Relaxed structures from a DFT study of the reaction Hf-N-H* + TaCl5 → Hf-N-TaCl4* + HCl (next cycle's ligand exchange; following N-H* + HfCl4 → N-HfCl3* + HCl and then N-HfCl3* + NH3 → N-HfCl2(NH2)* + HCl and then N-HfCl2(NH2)* + NH3 → N-HfCl(NH2)2* + HCl and then N-HfCl(NH2)2* + NH3 → N-Hf(NH2)3* + HCl; the grafted Hf is bonded to one N and two NH2 of the surface) on β-Si3N4(0001) with 6.0 NH2 and 6.0 NH per nm²

They can include metastable forms and reference structures, such as a clean host or a free molecule. Learned potentials proposed many of the starting structures, and made any amorphous part.

A slab (Cl4H49HfN72Si45Ta), relaxed in r2SCAN+rVV10 with the first 60 atoms held:
172
Lattice="13.1581 0 0 -6.5791 11.3953 0 0 0 27.5" pbc="T T F"
H 10.907 0.976 6
H 6.859 1.361 6
H 1.971 1.461 6
H 4.328 4.775 6
H 0.28 5.159 6
H 8.55 5.26 6
H -2.251 8.573 6
H 6.859 8.958 6
H 1.971 9.058 6
H 4.546 1.866 6.36
H -0.657 2.727 6.36
H 9.268 3.005 6.359
H -2.033 5.664 6.36
H 5.922 6.525 6.36
H 2.69 6.803 6.359
H 4.546 9.463 6.36
H -0.657 10.323 6.36
H -3.89 10.602 6.359
N 8.772 0 7.197
Si 10.487 0.212 7.197
Si 7.731 1.378 7.197
Si 1.52 2.207 7.197
N -0.203 2.392 7.197
N 4.609 2.426 7.197
N 8.752 2.779 7.197
N 2.193 3.798 7.197
Si 3.908 4.011 7.197
Si 1.152 5.177 7.197
Si 8.099 6.006 7.197
N -1.97 6.225 7.197
N 6.376 6.19 7.197
N 2.173 6.577 7.197
N -4.386 7.597 7.197
Si -2.672 7.809 7.197
Si 7.731 8.975 7.197
Si 1.52 9.804 7.197
N -0.203 9.989 7.197
N 4.609 10.023 7.197
N -4.406 10.375 7.197
N 4.386 0 8.649
N 10.985 1.02 8.649
N 1.97 1.372 8.649
N 6.782 1.406 8.649
Si 5.059 1.591 8.649
Si -1.152 2.42 8.649
Si 9.251 3.586 8.649
N -2.193 3.798 8.649
N 4.406 4.818 8.649
N 0.203 5.205 8.649
N 8.549 5.171 8.649
Si -1.52 5.39 8.649
Si 5.427 6.218 8.649
Si 2.672 7.384 8.649
N 4.386 7.597 8.649
N -2.173 8.617 8.649
N 1.97 8.969 8.649
N 6.782 9.003 8.649
Si 5.059 9.188 8.649
Si -1.152 10.017 8.649
Si -3.908 11.183 8.649
N 8.777 0.007 10.109
Si 10.497 0.206 10.098
Si 7.739 1.389 10.099
Si 1.513 2.213 10.105
N -0.214 2.409 10.096
N 4.617 2.414 10.1
N 8.759 2.795 10.105
N 2.191 3.803 10.124
Si 3.911 4.001 10.106
Si 1.152 5.188 10.107
Si 8.083 6.004 10.1
N -1.959 6.22 10.104
N 6.358 6.179 10.097
N 2.179 6.586 10.098
N 8.774 7.591 10.112
Si -2.67 7.804 10.092
Si 7.734 8.974 10.093
Si 1.515 9.811 10.084
N -0.211 9.99 10.094
N 4.614 10.011 10.093
N -4.403 10.381 10.096
N 11.012 1.022 11.538
N -2.201 8.64 11.537
N 6.772 8.942 11.522
N 2.02 8.983 11.515
Si 5.067 9.158 11.536
N 4.382 -0.001 11.64
N 1.978 1.392 11.563
N 6.788 1.396 11.558
Si 5.066 1.581 11.56
Si -1.152 2.434 11.563
Si 9.236 3.606 11.574
N 4.412 4.786 11.564
N 0.209 5.232 11.568
N 8.53 5.179 11.557
Si -1.507 5.416 11.582
Si 5.415 6.189 11.563
Si 2.665 7.388 11.562
Si -1.14 10.019 11.574
Si -3.919 11.194 11.555
N -2.2 3.822 11.685
N 4.381 7.575 11.659
N -0.155 2.432 12.95
Si 1.552 9.843 12.927
N -0.134 9.978 12.933
N 4.618 10.062 12.917
N -4.505 10.36 12.93
N 8.829 0.012 13.046
Si 10.523 0.233 12.991
Si 7.747 1.326 12.99
Si 1.539 2.23 13.021
N 4.601 2.448 12.967
N 8.708 2.742 12.968
Si 3.911 4.024 13.044
Si 1.142 5.17 13.036
Si 8.103 6.009 13.016
N 6.41 6.18 12.953
N -2.003 6.316 12.984
N 2.127 6.575 12.973
Si -2.728 7.866 12.973
Si 7.678 8.96 12.995
N 2.208 3.817 13.139
N 8.74 7.606 13.115
H 9.477 2.683 13.638
H -0.46 3.152 13.61
H -2.507 5.689 13.62
H 4.35 1.812 13.719
H 2.861 6.559 13.68
H 6.035 6.804 13.663
H 4.47 9.452 13.711
H -4.742 11.045 13.666
H -3.107 9.69 14.153
N -2.411 8.953 14.349
N 10.906 1.114 14.421
N 1.876 1.294 14.442
N 0.137 4.983 14.421
N 8.725 5.231 14.424
N 6.737 8.91 14.444
N 6.88 1.069 14.524
N 4.316 4.915 14.455
H -0.695 5.537 14.537
N 1.838 9.289 14.547
H 11.868 1.382 14.571
H 8.434 4.285 14.615
H 6.102 1.705 14.672
H 5.281 5.088 14.687
H 6.244 9.751 14.709
H 2.819 1.056 14.753
H 1.729 8.323 14.833
H -0.404 7.283 15.002
Hf -0.547 10.055 14.991
H 2.606 9.695 15.061
H 1.34 1.593 15.248
H -2.702 8.506 15.222
H 7.245 8.551 15.242
H 10.464 0.816 15.278
H 7.54 1.24 15.281
H 3.76 4.733 15.279
H 0.589 4.837 15.314
H 8.744 5.788 15.267
N -2.094 11.376 15.607
N -0.328 8.032 15.68
H -2.871 10.936 16.096
H 4.761 0.751 16.212
N 0.306 10.172 17.064
H 1.298 10.293 17.24
Cl 2.29 7.721 17.398
Ta -0.091 8.029 17.569
H -0.178 10.76 17.735
Cl -0.476 5.738 17.846
Cl -2.403 8.673 17.863
Cl 0.236 8.654 19.858

A slab (Cl4H49HfN72Si45Ta), relaxed in r2SCAN+rVV10 with the first 60 atoms held:
172
Lattice="13.1581 0 0 -6.5791 11.3953 0 0 0 27.5" pbc="T T F"
H 10.907 0.976 6
H 6.859 1.361 6
H 1.971 1.461 6
H 4.328 4.775 6
H 0.28 5.159 6
H 8.55 5.26 6
H -2.251 8.573 6
H 6.859 8.958 6
H 1.971 9.058 6
H 4.546 1.866 6.36
H -0.657 2.727 6.36
H 9.268 3.005 6.359
H -2.033 5.664 6.36
H 5.922 6.525 6.36
H 2.69 6.803 6.359
H 4.546 9.463 6.36
H -0.657 10.323 6.36
H -3.89 10.602 6.359
N 8.772 0 7.197
Si 10.487 0.212 7.197
Si 7.731 1.378 7.197
Si 1.52 2.207 7.197
N -0.203 2.392 7.197
N 4.609 2.426 7.197
N 8.752 2.779 7.197
N 2.193 3.798 7.197
Si 3.908 4.011 7.197
Si 1.152 5.177 7.197
Si 8.099 6.006 7.197
N -1.97 6.225 7.197
N 6.376 6.19 7.197
N 2.173 6.577 7.197
N -4.386 7.597 7.197
Si -2.672 7.809 7.197
Si 7.731 8.975 7.197
Si 1.52 9.804 7.197
N -0.203 9.989 7.197
N 4.609 10.023 7.197
N -4.406 10.375 7.197
N 4.386 0 8.649
N 10.985 1.02 8.649
N 1.97 1.372 8.649
N 6.782 1.406 8.649
Si 5.059 1.591 8.649
Si -1.152 2.42 8.649
Si 9.251 3.586 8.649
N -2.193 3.798 8.649
N 4.406 4.818 8.649
N 0.203 5.205 8.649
N 8.549 5.171 8.649
Si -1.52 5.39 8.649
Si 5.427 6.218 8.649
Si 2.672 7.384 8.649
N 4.386 7.597 8.649
N -2.173 8.617 8.649
N 1.97 8.969 8.649
N 6.782 9.003 8.649
Si 5.059 9.188 8.649
Si -1.152 10.017 8.649
Si -3.908 11.183 8.649
N 8.777 0.007 10.113
Si 10.498 0.206 10.1
Si 7.739 1.389 10.098
Si 1.51 2.211 10.107
N -0.217 2.405 10.099
N 4.618 2.414 10.099
N 8.759 2.795 10.103
N 2.191 3.801 10.125
Si 3.911 4 10.106
Si 1.154 5.188 10.106
Si 8.083 6.003 10.101
N -1.956 6.22 10.105
N 6.358 6.176 10.097
N 2.181 6.585 10.094
N 8.773 7.59 10.113
Si -2.671 7.803 10.092
Si 7.734 8.975 10.094
Si 1.512 9.811 10.084
N -0.214 9.99 10.096
N 4.616 10.012 10.093
N -4.405 10.383 10.096
N 11.008 1.016 11.547
N -2.206 8.64 11.536
N 6.776 8.947 11.525
N 2.01 8.981 11.513
Si 5.071 9.159 11.537
N 4.378 0.001 11.635
N 1.968 1.39 11.569
N 6.789 1.396 11.556
Si 5.066 1.58 11.557
Si -1.156 2.431 11.567
Si 9.24 3.604 11.571
N 4.413 4.784 11.566
N 0.216 5.232 11.568
N 8.531 5.176 11.558
Si -1.501 5.414 11.582
Si 5.416 6.188 11.562
Si 2.67 7.392 11.553
N 4.385 7.577 11.65
Si -1.146 10.019 11.577
Si -3.921 11.195 11.556
N -2.197 3.821 11.681
Si 1.527 9.829 12.928
N -0.157 9.976 12.945
N 4.608 10.052 12.92
N -4.492 10.355 12.935
Si 10.511 0.222 13
Si 7.745 1.323 12.99
Si 1.533 2.229 13.028
N -0.161 2.446 12.959
N 4.59 2.444 12.963
N 8.722 2.729 12.959
Si 3.908 4.022 13.044
Si 1.154 5.178 13.032
Si 8.106 6.006 13.016
N 6.412 6.186 12.95
N -1.995 6.315 12.98
N 2.152 6.567 12.958
Si -2.721 7.861 12.972
Si 7.685 8.958 12.998
N 2.203 3.814 13.149
N 8.746 7.603 13.125
N 2.237 11.389 13.076
H 9.488 2.668 13.631
H -0.48 3.164 13.613
H -2.449 5.682 13.642
H 4.334 1.805 13.71
H 2.886 6.552 13.665
H 6.04 6.815 13.657
H 4.445 9.437 13.707
H -4.734 11.039 13.67
H -3.053 9.698 14.136
N 10.903 1.107 14.425
N 1.868 1.289 14.446
N 0.153 5.069 14.433
N 8.713 5.215 14.424
N -2.382 8.941 14.352
N 6.735 8.911 14.44
N 6.849 1.11 14.499
N 4.323 4.91 14.454
N 1.759 9.19 14.522
H 11.866 1.376 14.561
H 6.086 1.767 14.627
H 8.424 4.262 14.586
H -0.513 5.817 14.557
H 5.29 5.092 14.671
H 1.579 8.21 14.708
H 6.227 9.747 14.691
H 2.808 1.052 14.769
Hf -0.524 10.094 15.033
H 2.54 9.47 15.098
H 1.313 1.56 15.248
H -2.731 8.509 15.206
H 7.232 8.559 15.248
H 10.481 0.79 15.287
H 7.49 1.245 15.279
H 3.78 4.727 15.285
H 0.649 4.896 15.299
H 8.676 5.755 15.278
N -2.089 11.383 15.655
H -0.881 7.417 15.971
H 4.754 0.778 16.237
N -0.462 8.318 16.172
H -2.84 10.932 16.175
N 0.579 10.55 16.94
H 1.586 10.675 16.959
Cl 2.465 7.972 17.346
H 0.197 11.261 17.557
Ta 0.208 8.606 17.976
Cl -0.25 6.45 18.712
Cl -1.842 9.508 18.746
Cl 1.246 9.671 19.849

A slab (Cl4H49HfN72Si45Ta), relaxed in r2SCAN+rVV10 with the first 60 atoms held:
172
Lattice="13.1581 0 0 -6.5791 11.3953 0 0 0 27.5" pbc="T T F"
H 10.907 0.976 6
H 6.859 1.361 6
H 1.971 1.461 6
H 4.328 4.775 6
H 0.28 5.159 6
H 8.55 5.26 6
H -2.251 8.573 6
H 6.859 8.958 6
H 1.971 9.058 6
H 4.546 1.866 6.36
H -0.657 2.727 6.36
H 9.268 3.005 6.359
H -2.033 5.664 6.36
H 5.922 6.525 6.36
H 2.69 6.803 6.359
H 4.546 9.463 6.36
H -0.657 10.323 6.36
H -3.89 10.602 6.359
N 8.772 0 7.197
Si 10.487 0.212 7.197
Si 7.731 1.378 7.197
Si 1.52 2.207 7.197
N -0.203 2.392 7.197
N 4.609 2.426 7.197
N 8.752 2.779 7.197
N 2.193 3.798 7.197
Si 3.908 4.011 7.197
Si 1.152 5.177 7.197
Si 8.099 6.006 7.197
N -1.97 6.225 7.197
N 6.376 6.19 7.197
N 2.173 6.577 7.197
N -4.386 7.597 7.197
Si -2.672 7.809 7.197
Si 7.731 8.975 7.197
Si 1.52 9.804 7.197
N -0.203 9.989 7.197
N 4.609 10.023 7.197
N -4.406 10.375 7.197
N 4.386 0 8.649
N 10.985 1.02 8.649
N 1.97 1.372 8.649
N 6.782 1.406 8.649
Si 5.059 1.591 8.649
Si -1.152 2.42 8.649
Si 9.251 3.586 8.649
N -2.193 3.798 8.649
N 4.406 4.818 8.649
N 0.203 5.205 8.649
N 8.549 5.171 8.649
Si -1.52 5.39 8.649
Si 5.427 6.218 8.649
Si 2.672 7.384 8.649
N 4.386 7.597 8.649
N -2.173 8.617 8.649
N 1.97 8.969 8.649
N 6.782 9.003 8.649
Si 5.059 9.188 8.649
Si -1.152 10.017 8.649
Si -3.908 11.183 8.649
N 8.777 0.007 10.109
Si 10.497 0.206 10.098
Si 7.739 1.389 10.099
Si 1.513 2.214 10.105
N -0.214 2.41 10.095
N 4.618 2.414 10.1
N 8.759 2.796 10.106
N 2.191 3.803 10.123
Si 3.911 4.001 10.106
Si 1.152 5.188 10.107
Si 8.083 6.004 10.101
N -1.958 6.22 10.105
N 6.358 6.178 10.098
N 2.179 6.586 10.099
N 8.774 7.591 10.111
Si -2.67 7.804 10.091
Si 7.734 8.973 10.093
Si 1.516 9.811 10.085
N -0.211 9.991 10.093
N 4.613 10.011 10.093
N -4.404 10.381 10.095
N 11.012 1.024 11.537
N -2.202 8.643 11.534
N 6.771 8.939 11.521
N 2.02 8.983 11.517
Si 5.066 9.157 11.536
N 4.381 -0.001 11.641
N 1.979 1.393 11.562
N 6.788 1.395 11.558
Si 5.066 1.581 11.56
Si -1.152 2.435 11.562
Si 9.237 3.607 11.574
N 4.412 4.785 11.566
N 0.21 5.229 11.567
N 8.532 5.18 11.558
Si -1.505 5.418 11.584
Si 5.416 6.188 11.565
Si 2.664 7.387 11.564
Si -1.141 10.02 11.572
Si -3.92 11.195 11.553
N -2.2 3.824 11.687
N 4.38 7.573 11.661
N -0.156 2.43 12.949
Si 1.551 9.843 12.928
N -0.134 9.98 12.931
N 4.62 10.063 12.917
N -4.512 10.363 12.927
N 8.831 0.011 13.045
Si 10.524 0.234 12.991
Si 7.748 1.325 12.989
Si 1.539 2.229 13.019
N 4.603 2.447 12.968
N 8.707 2.743 12.969
Si 3.912 4.022 13.046
Si 1.141 5.167 13.036
Si 8.106 6.008 13.018
N 6.412 6.176 12.954
N -1.991 6.326 12.986
N 2.12 6.576 12.975
Si -2.728 7.872 12.971
Si 7.677 8.959 12.995
N 2.209 3.815 13.136
N 8.741 7.607 13.114
H 9.476 2.685 13.639
H -0.458 3.152 13.608
H -2.48 5.699 13.633
H 4.354 1.809 13.72
H 2.85 6.564 13.687
H 6.034 6.794 13.668
H 4.483 9.455 13.715
H -4.748 11.048 13.663
H -3.116 9.71 14.126
N -2.422 8.974 14.337
N 10.906 1.116 14.42
N 1.873 1.294 14.441
N 0.145 4.961 14.425
N 8.731 5.235 14.426
N 6.737 8.909 14.445
N 6.885 1.066 14.527
N 4.317 4.906 14.46
H 11.866 1.389 14.569
H 8.444 4.29 14.626
H -0.667 5.529 14.596
N 1.83 9.294 14.553
H 6.11 1.706 14.675
H 5.28 5.077 14.698
H 6.254 9.754 14.715
H 2.816 1.065 14.757
H -0.414 7.318 14.847
H 1.73 8.328 14.842
Hf -0.555 10.057 14.987
H 2.602 9.707 15.058
H 1.328 1.584 15.244
H -2.724 8.536 15.212
H 7.246 8.543 15.24
H 10.462 0.826 15.279
H 7.549 1.241 15.279
H 3.747 4.748 15.279
H 0.622 4.785 15.3
H 8.774 5.794 15.267
N 4.494 0.001 15.606
N -0.357 7.991 15.603
H -2.862 10.963 16.102
H 4.77 0.782 16.194
N 0.29 10.092 17.065
H 1.284 10.187 17.246
Cl 2.206 7.518 17.312
Ta -0.157 7.941 17.486
Cl -0.688 5.672 17.73
Cl -2.446 8.673 17.785
H -0.183 10.668 17.753
Cl 0.2 8.458 19.8

A slab (Cl4H49HfN72Si45Ta), relaxed in r2SCAN+rVV10 with the first 60 atoms held:
172
Lattice="13.1581 0 0 -6.5791 11.3953 0 0 0 27.5" pbc="T T F"
H 10.907 0.976 6
H 6.859 1.361 6
H 1.971 1.461 6
H 4.328 4.775 6
H 0.28 5.159 6
H 8.55 5.26 6
H -2.251 8.573 6
H 6.859 8.958 6
H 1.971 9.058 6
H 4.546 1.866 6.36
H -0.657 2.727 6.36
H 9.268 3.005 6.359
H -2.033 5.664 6.36
H 5.922 6.525 6.36
H 2.69 6.803 6.359
H 4.546 9.463 6.36
H -0.657 10.323 6.36
H -3.89 10.602 6.359
N 8.772 0 7.197
Si 10.487 0.212 7.197
Si 7.731 1.378 7.197
Si 1.52 2.207 7.197
N -0.203 2.392 7.197
N 4.609 2.426 7.197
N 8.752 2.779 7.197
N 2.193 3.798 7.197
Si 3.908 4.011 7.197
Si 1.152 5.177 7.197
Si 8.099 6.006 7.197
N -1.97 6.225 7.197
N 6.376 6.19 7.197
N 2.173 6.577 7.197
N -4.386 7.597 7.197
Si -2.672 7.809 7.197
Si 7.731 8.975 7.197
Si 1.52 9.804 7.197
N -0.203 9.989 7.197
N 4.609 10.023 7.197
N -4.406 10.375 7.197
N 4.386 0 8.649
N 10.985 1.02 8.649
N 1.97 1.372 8.649
N 6.782 1.406 8.649
Si 5.059 1.591 8.649
Si -1.152 2.42 8.649
Si 9.251 3.586 8.649
N -2.193 3.798 8.649
N 4.406 4.818 8.649
N 0.203 5.205 8.649
N 8.549 5.171 8.649
Si -1.52 5.39 8.649
Si 5.427 6.218 8.649
Si 2.672 7.384 8.649
N 4.386 7.597 8.649
N -2.173 8.617 8.649
N 1.97 8.969 8.649
N 6.782 9.003 8.649
Si 5.059 9.188 8.649
Si -1.152 10.017 8.649
Si -3.908 11.183 8.649
N 8.772 0 10.127
Si 10.493 0.196 10.102
Si 7.736 1.389 10.095
Si 1.501 2.21 10.102
N -0.225 2.396 10.095
N 4.615 2.419 10.089
N 8.752 2.794 10.099
N 2.192 3.799 10.128
Si 3.912 4.002 10.102
Si 1.158 5.187 10.103
Si 8.09 6.005 10.106
N -1.962 6.212 10.096
N 6.364 6.189 10.095
N 2.189 6.583 10.094
N -4.378 7.596 10.132
Si -2.658 7.804 10.103
Si 7.742 8.983 10.103
Si 1.502 9.805 10.091
N -0.219 9.996 10.099
N 4.625 10.007 10.102
N -4.405 10.39 10.095
N 6.781 1.41 11.544
Si 5.058 1.583 11.543
N 1.982 8.966 11.53
Si -3.918 11.209 11.55
N 4.37 0.01 11.614
N 10.986 0.995 11.557
N 1.935 1.382 11.56
Si -1.18 2.409 11.55
Si 9.223 3.596 11.573
N 4.422 4.791 11.562
N 0.213 5.22 11.556
N 8.527 5.176 11.566
Si -1.508 5.377 11.554
Si 5.431 6.197 11.563
Si 2.683 7.391 11.551
N -2.156 8.617 11.554
N 6.816 9.012 11.568
Si 5.095 9.173 11.557
Si -1.146 10.035 11.589
N 10.944 3.794 11.652
N 4.401 7.588 11.655
N -0.187 2.428 12.93
N 4.53 2.422 12.946
N -2.003 6.248 12.937
N 6.439 6.22 12.945
N 2.177 6.532 12.945
N 4.598 10.046 12.941
N -4.388 10.337 12.946
Si 10.497 0.215 13.025
Si 7.724 1.302 12.984
Si 1.501 2.224 13.017
N 8.715 2.699 12.955
Si 3.891 4.016 13.02
Si 1.137 5.166 13.026
Si 8.134 6.015 13.039
Si -2.66 7.82 12.989
Si 7.747 8.972 13.037
Si 1.495 9.808 12.95
N -0.166 10.082 12.958
N 2.188 3.803 13.164
N -4.36 7.611 13.177
N 2.218 11.364 13.153
H 4.014 1.785 13.562
H 9.479 2.652 13.631
H -0.527 3.098 13.619
H -2.439 5.624 13.618
H 2.946 6.445 13.611
H 6.074 6.862 13.646
H 4.421 9.424 13.72
H -3.735 10.511 13.707
H 5.83 1.76 14.209
N 10.901 1.103 14.444
N 6.663 1.191 14.396
N 2.011 1.433 14.446
N 4.337 4.92 14.422
N 0.162 5.063 14.434
N 8.707 5.202 14.432
H 1.595 7.972 14.402
N -2.024 8.559 14.477
N 6.779 8.915 14.468
N 1.639 8.985 14.493
H 11.866 1.347 14.61
H 8.425 4.256 14.63
H 5.319 5.1 14.572
H -0.579 5.711 14.641
H 1.707 0.499 14.665
H 6.245 9.738 14.705
H -1.459 7.816 14.889
H -2.794 8.645 15.142
H 2.363 9.259 15.144
Hf -0.461 10.338 15.088
H 7.089 1.571 15.235
H 10.442 0.796 15.292
H 2.101 2 15.275
H 3.891 4.617 15.277
H 0.606 4.739 15.281
H 8.895 5.735 15.269
H 7.277 8.573 15.281
N -2.255 11.157 15.626
H -3.094 10.667 15.911
H 4.316 0.647 16.119
H 8.116 0.449 16.487
N 0.867 11.088 16.539
N -0.446 8.733 16.782
H 0.561 8.609 16.892
Cl -2.075 5.926 16.969
Cl -3.854 8.557 17.316
H 0.862 10.764 17.498
Ta -1.617 8.044 18.008
Cl -0.323 6.894 19.523
Cl -1.835 9.801 19.523
